Relaxed point defects in TaGe (Pnma)

Each is one defect in a periodic cell, named by the atoms that it adds and removes. Nearby atoms may have rearranged, and its site needn't be the most stable one. Unless it was free, the lattice is the bulk crystal's, which may come from another functional.

One Ta vacancy (Ge32Ta31), relaxed in r2SCAN:
63
Lattice="6.1352 -8.6487 0 0 -17.2975 0 -12.2703 8.6487 -9.9961" pbc="T T T"
Ta -11.179 -3.465 -9.183
Ge -9.633 -1.101 -9.233
Ta -11.204 1.081 -9.196
Ge -9.633 3.263 -9.233
Ta -11.179 5.628 -9.183
Ge -9.392 -9.721 -9.135
Ge -9.392 -5.414 -9.135
Ge -6.358 -14.253 -8.377
Ge -6.358 -0.882 -8.377
Ge -6.443 -9.834 -8.331
Ta -8.071 -7.568 -8.281
Ge -6.443 -5.302 -8.331
Ta -8.143 1.081 -8.29
Ta -8.083 -12.071 -8.233
Ta -8.083 -3.064 -8.233
Ge -5.439 1.081 -6.873
Ta -4.16 -13.913 -6.707
Ta -4.236 -9.805 -6.745
Ge -5.913 -7.568 -6.676
Ta -4.236 -5.33 -6.745
Ta -4.16 -1.222 -6.707
Ge -5.965 -12.016 -6.632
Ge -5.965 -3.119 -6.632
Ge -3.042 -7.568 -5.901
Ta -1.11 -18.466 -5.784
Ge -2.726 -16.216 -5.821
Ta -1.11 -13.967 -5.784
Ta -1.084 -9.348 -5.808
Ta -1.084 -5.787 -5.808
Ge -2.68 -11.768 -5.748
Ge -2.68 -3.367 -5.748
Ge -3.327 -14.024 -4.198
Ta -5.004 -11.876 -4.187
Ge -3.333 -9.72 -4.219
Ta -5.043 -7.568 -4.175
Ge -3.333 -5.415 -4.219
Ta -5.004 -3.259 -4.187
Ge -3.327 -1.111 -4.198
Ta -4.998 1.081 -4.25
Ge -0.293 -9.726 -3.35
Ge -0.293 -5.409 -3.35
Ge -0.283 -18.321 -3.286
Ta -1.959 -16.216 -3.32
Ge -0.283 -14.112 -3.286
Ta -1.988 -7.568 -3.298
Ta -1.922 -11.912 -3.24
Ta -1.922 -3.223 -3.24
Ta 1.902 -9.756 -1.758
Ta 1.902 -5.379 -1.758
Ta 1.973 -18.505 -1.747
Ta 1.973 -13.928 -1.747
Ge 0.26 -7.568 -1.724
Ge 0.215 -11.906 -1.641
Ge 0.215 -3.229 -1.641
Ge 0.613 -16.216 -1.386
Ge 3.242 -7.568 -0.865
Ta 4.996 -22.839 -0.782
Ge 3.4 -20.587 -0.753
Ta 5.002 -18.373 -0.823
Ge 3.223 -16.216 -0.806
Ta 5.002 -14.06 -0.823
Ge 3.4 -11.846 -0.753
Ta 4.996 -9.594 -0.782

One Ge vacancy (Ge31Ta32), relaxed in r2SCAN:
63
Lattice="6.1352 -8.6487 0 0 -17.2975 0 -12.2703 8.6487 -9.9961" pbc="T T T"
Ta -11.033 -7.568 -9.213
Ta -11.191 -3.458 -9.194
Ge -9.642 -1.13 -9.225
Ta -11.195 1.081 -9.24
Ge -9.642 3.292 -9.225
Ta -11.191 5.621 -9.194
Ge -9.353 -9.768 -9.116
Ge -9.353 -5.367 -9.116
Ge -6.414 -14.311 -8.271
Ta -8.035 -12.059 -8.255
Ge -6.397 -9.842 -8.299
Ta -8.042 -7.568 -8.297
Ge -6.397 -5.294 -8.299
Ta -8.035 -3.076 -8.255
Ge -6.414 -0.825 -8.271
Ta -8.219 1.081 -8.242
Ta -4.246 -14.484 -6.736
Ge -5.846 -12.17 -6.66
Ta -4.209 -9.873 -6.716
Ge -5.843 -7.568 -6.695
Ta -4.209 -5.263 -6.716
Ge -5.846 -2.965 -6.66
Ta -4.246 -0.651 -6.736
Ge -3.107 -7.568 -5.888
Ta -1.049 -18.538 -5.775
Ge -2.453 -16.216 -5.759
Ta -1.049 -13.895 -5.775
Ge -2.823 -11.966 -5.832
Ta -1.064 -9.221 -5.785
Ta -1.064 -5.914 -5.785
Ge -2.823 -3.169 -5.832
Ta -5.172 1.081 -4.495
Ge -3.362 -14.196 -4.209
Ta -4.991 -12.03 -4.207
Ge -3.301 -9.829 -4.206
Ta -5.069 -7.568 -4.167
Ge -3.301 -5.306 -4.206
Ta -4.991 -3.106 -4.207
Ge -3.362 -0.939 -4.209
Ge -0.137 -18.398 -3.313
Ge -0.137 -14.035 -3.313
Ta -1.951 -12.097 -3.259
Ge -0.425 -9.775 -3.315
Ta -2.056 -7.568 -3.334
Ge -0.425 -5.36 -3.315
Ta -1.951 -3.039 -3.259
Ta -1.845 -16.216 -3.188
Ge 0.205 -7.568 -1.786
Ta 2.016 -18.412 -1.697
Ta 2.016 -14.02 -1.697
Ge 0.292 -11.902 -1.675
Ta 1.899 -9.671 -1.746
Ta 1.899 -5.465 -1.746
Ge 0.292 -3.233 -1.675
Ge 0.361 -16.216 -1.644
Ta 5.013 -22.728 -0.755
Ge 3.335 -20.588 -0.792
Ta 5.02 -18.403 -0.791
Ge 3.382 -16.216 -0.8
Ta 5.02 -14.029 -0.791
Ge 3.335 -11.845 -0.792
Ta 5.013 -9.705 -0.755
Ge 3.342 -7.568 -0.784
